Relaxed structures from a DFT study of acetic acid adsorbed on hydroxylated bixbyite In2O3(111), with 3.4 bridging OH per nm²

They can include metastable forms and reference structures, such as a clean host or a free molecule. Learned potentials proposed many of the starting structures, and made any amorphous part.

A slab (C2H16In48O80), relaxed in r2SCAN+rVV10 with the first 49 atoms held:
146
Lattice="14.3236 0 0 -7.1618 12.4046 0 0 0 32" pbc="T T F"
H 4.276 0.312 5.001
H 11.913 3.546 5
H 5.291 8.563 5
H 0.086 6.326 5.257
H -1.729 9.163 5.256
H 1.632 9.319 5.257
O 4.125 0.157 5.938
O 12.12 3.493 5.937
O 5.232 8.755 5.94
O -0.043 6.332 6.211
O 1.694 9.202 6.211
O -1.659 9.272 6.21
O 3.449 5.996 6.622
O -3.696 6.417 6.621
O 0.241 12.394 6.621
O 8.838 3.029 6.812
O 5.363 3.233 6.812
O 7.277 6.14 6.812
O 10.528 0.131 6.859
O 2.008 3.218 6.858
O 8.942 9.053 6.859
In -1.904 5.331 7.169
In 3.492 8.091 7.17
In -1.595 11.385 7.169
In 3.666 1.933 7.328
In 7.031 1.986 7.265
In 10.812 2.209 7.328
In 9.084 5.096 7.264
In 5.364 5.319 7.264
In 7 8.26 7.328
In -0.003 8.269 7.389
In 1.7 5.216 7.525
In -3.497 8.32 7.525
In 1.79 11.269 7.525
In 0.347 2.245 7.673
In -5.394 10.978 7.673
In 5.04 11.583 7.672
O 1.87 0.644 7.817
O 12.826 1.298 7.816
O 6.782 10.46 7.818
O -0.257 4.351 8.133
O 3.517 10.007 8.134
O -3.268 10.448 8.133
O 5.279 0.783 8.196
O 11.002 4.181 8.196
O 5.197 7.437 8.195
O -1.653 7.294 8.305
O 1.667 7.327 8.305
O -0.021 10.185 8.306
O 7.311 2.247 9.325
O 5.443 4.934 9.32
O 8.703 5.196 9.317
O 10.553 1.843 9.528
O 3.475 2.342 9.524
O 7.442 8.22 9.508
O 1.933 4.882 9.699
O -3.907 8.274 9.692
O 1.961 11.649 9.686
O 5.268 11.648 9.841
O 0.289 2.044 9.86
O -5.549 11.134 9.856
In 12.541 1.342 10.143
In 2.055 0.873 10.172
In 5.412 1.28 10.206
In 10.48 4.033 10.196
In 5.562 7.071 10.2
In 6.893 10.185 10.165
In -0.008 4.169 10.328
In -3.559 10.322 10.346
In 3.578 10.341 10.306
In 7.144 4.126 10.364
In 8.881 6.982 10.424
In 8.752 1.191 10.462
In 3.815 4.215 10.464
In 1.801 6.935 10.455
In -2.068 7.383 10.457
In 0.262 10.485 10.466
O -0.295 6.255 10.794
O 1.909 9.039 10.754
O -1.596 9.519 10.818
O 5.201 9.041 10.944
O -3.272 12.383 10.95
O -1.939 3.39 10.956
O 6.885 0.061 11.123
O 10.796 5.902 11.13
O 3.785 6.41 11.118
O 5.586 3.037 11.381
O 8.874 3.317 11.367
O 6.987 6.023 11.363
O 12.657 0.91 12.289
O 1.643 1.01 12.317
O 7.188 10.489 12.309
O 8.936 7.544 12.41
O 9.139 0.858 12.473
O 3.307 4.071 12.463
O -3.846 10.191 12.541
O 3.626 10.674 12.484
O 0.182 4.031 12.583
O 1.555 7.003 12.717
O -1.96 7.532 12.702
O 0.396 10.216 12.778
In 2.129 9.1 12.942
In -0.318 6.153 13.014
In -1.667 2.959 13.056
In 5.365 9.418 13.105
In -1.708 9.633 13.061
In -3.643 12.348 13.111
In 10.532 6.429 13.25
In -7.145 12.396 13.207
In 7.329 0.013 13.323
In 3.506 6.066 13.319
In 8.96 2.961 13.435
In 7.243 6.309 13.44
In 10.831 0.167 13.473
In 1.886 2.96 13.486
In 5.226 3.165 13.458
In 8.743 9.322 13.477
O -1.76 11.641 13.745
O 8.943 5.07 13.849
O 3.796 8.156 13.782
O 7.059 2.138 13.892
O -2.145 5 13.87
O 5.462 5.238 13.872
O 3.665 1.845 14.044
O 10.915 2.284 14.031
O 6.902 8.317 14.052
O 0.017 1.942 14.407
O -5.502 11.42 14.415
O 5.472 11.488 14.407
O 2.278 4.775 14.709
O -4.253 8.025 14.73
O 1.94 11.909 14.701
H -2.12 4.96 14.834
O -0.273 6.831 15.123
O -1.298 8.852 15.146
H -3.511 8.41 15.21
H -0.12 1.917 15.36
H 1.707 5.173 15.374
H 5.536 11.345 15.357
H -5.436 11.536 15.369
C -0.768 7.851 15.696
H 1.874 12.045 15.65
C -0.743 7.847 17.206
H 0.04 7.195 17.585
H -1.707 7.47 17.559
H -0.628 8.86 17.585

A slab (H12In48O78), relaxed in r2SCAN+rVV10 with the first 49 atoms held:
138
Lattice="14.3236 0 0 -7.1618 12.4046 0 0 0 28" pbc="T T F"
H 4.276 0.312 5.001
H 11.913 3.546 5
H 5.291 8.563 5
H 0.086 6.326 5.257
H -1.729 9.163 5.256
H 1.632 9.319 5.257
O 4.125 0.157 5.938
O 12.12 3.493 5.937
O 5.232 8.755 5.94
O -0.043 6.332 6.211
O 1.694 9.202 6.211
O -1.659 9.272 6.21
O 3.449 5.996 6.622
O -3.696 6.417 6.621
O 0.241 12.394 6.621
O 8.838 3.029 6.812
O 5.363 3.233 6.812
O 7.277 6.14 6.812
O 10.528 0.131 6.859
O 2.008 3.218 6.858
O 8.942 9.053 6.859
In -1.904 5.331 7.169
In 3.492 8.091 7.17
In -1.595 11.385 7.169
In 3.666 1.933 7.328
In 7.031 1.986 7.265
In 10.812 2.209 7.328
In 9.084 5.096 7.264
In 5.364 5.319 7.264
In 7 8.26 7.328
In -0.003 8.269 7.389
In 1.7 5.216 7.525
In -3.497 8.32 7.525
In 1.79 11.269 7.525
In 0.347 2.245 7.673
In -5.394 10.978 7.673
In 5.04 11.583 7.672
O 1.87 0.644 7.817
O 12.826 1.298 7.816
O 6.782 10.46 7.818
O -0.257 4.351 8.133
O 3.517 10.007 8.134
O -3.268 10.448 8.133
O 5.279 0.783 8.196
O 11.002 4.181 8.196
O 5.197 7.437 8.195
O -1.653 7.294 8.305
O 1.667 7.327 8.305
O -0.021 10.185 8.306
O 7.313 2.246 9.328
O 5.448 4.945 9.328
O 8.718 5.211 9.328
O 10.55 1.843 9.525
O 3.479 2.343 9.525
O 7.448 8.217 9.525
O 1.941 4.882 9.69
O -3.907 8.279 9.69
O 1.958 11.645 9.69
O 0.29 2.021 9.847
O -5.56 11.139 9.848
O 5.262 11.647 9.847
In 2.056 0.872 10.168
In 5.415 1.282 10.206
In 12.535 1.345 10.168
In 10.501 4.049 10.206
In 5.562 7.071 10.205
In 6.886 10.184 10.168
In 0 4.138 10.313
In -3.581 10.332 10.313
In 3.573 10.337 10.313
In 7.159 4.134 10.366
In 8.759 1.198 10.462
In 3.817 4.217 10.461
In 1.785 6.927 10.455
In 8.902 6.987 10.462
In -2.059 7.392 10.455
In 0.266 10.488 10.456
O -0.293 6.25 10.774
O 1.891 9.026 10.774
O -1.605 9.53 10.774
O -1.934 3.386 10.947
O 5.192 9.037 10.947
O -3.265 12.383 10.947
O 6.874 0.047 11.132
O 10.841 5.93 11.132
O 3.763 6.424 11.131
O 5.598 3.041 11.375
O 8.887 3.328 11.375
O 6.993 6.033 11.375
O 12.646 0.94 12.311
O 1.65 0.979 12.311
O 7.181 10.483 12.311
O 9.13 0.845 12.463
O 0.266 3.944 12.49
O 3.326 4.072 12.463
O 9.022 7.485 12.464
O -3.882 10.199 12.489
O 3.608 10.663 12.49
O 1.489 6.98 12.806
O -1.864 7.622 12.806
O 0.368 10.204 12.807
In -0.348 6.03 12.954
In 2.108 9.089 12.954
In -1.769 9.687 12.954
In -1.695 3.053 13.109
In 5.361 9.411 13.109
In -3.674 12.342 13.109
In 14.321 -0.001 13.209
In 7.328 0.004 13.327
In 3.498 6.052 13.326
In 10.652 6.345 13.326
In 8.961 2.952 13.449
In 5.234 3.164 13.448
In 7.282 6.286 13.449
In 10.834 0.175 13.463
In 1.893 2.931 13.463
In 8.75 9.296 13.463
O -2.006 5.054 13.775
O 3.783 8.141 13.775
O -1.785 11.611 13.775
O 7.052 2.119 13.891
O 8.958 5.048 13.891
O 5.468 5.234 13.891
O 3.677 1.836 14.04
O 10.89 2.267 14.04
O 6.911 8.299 14.04
O 0.029 1.939 14.402
O -5.5 11.407 14.402
O 5.463 11.461 14.402
O 2.176 4.78 14.699
O -4.112 8.127 14.699
O 1.929 11.9 14.7
H -0.11 1.948 15.355
H 5.525 11.336 15.355
H -5.422 11.522 15.355
H 2.372 4.74 15.639
H -4.242 7.978 15.64
H 1.866 12.09 15.64

The free adsorbate (C2H4O2), relaxed in r2SCAN+rVV10:
8
C2H4O2
C 0.71 0.072 0.374
C -0.406 -0.519 -0.449
O -0.39 -1.603 -0.954
O -1.502 0.276 -0.588
H 1.005 1.049 -0.013
H 1.565 -0.597 0.358
H 0.379 0.207 1.406
H -1.36 1.114 -0.134
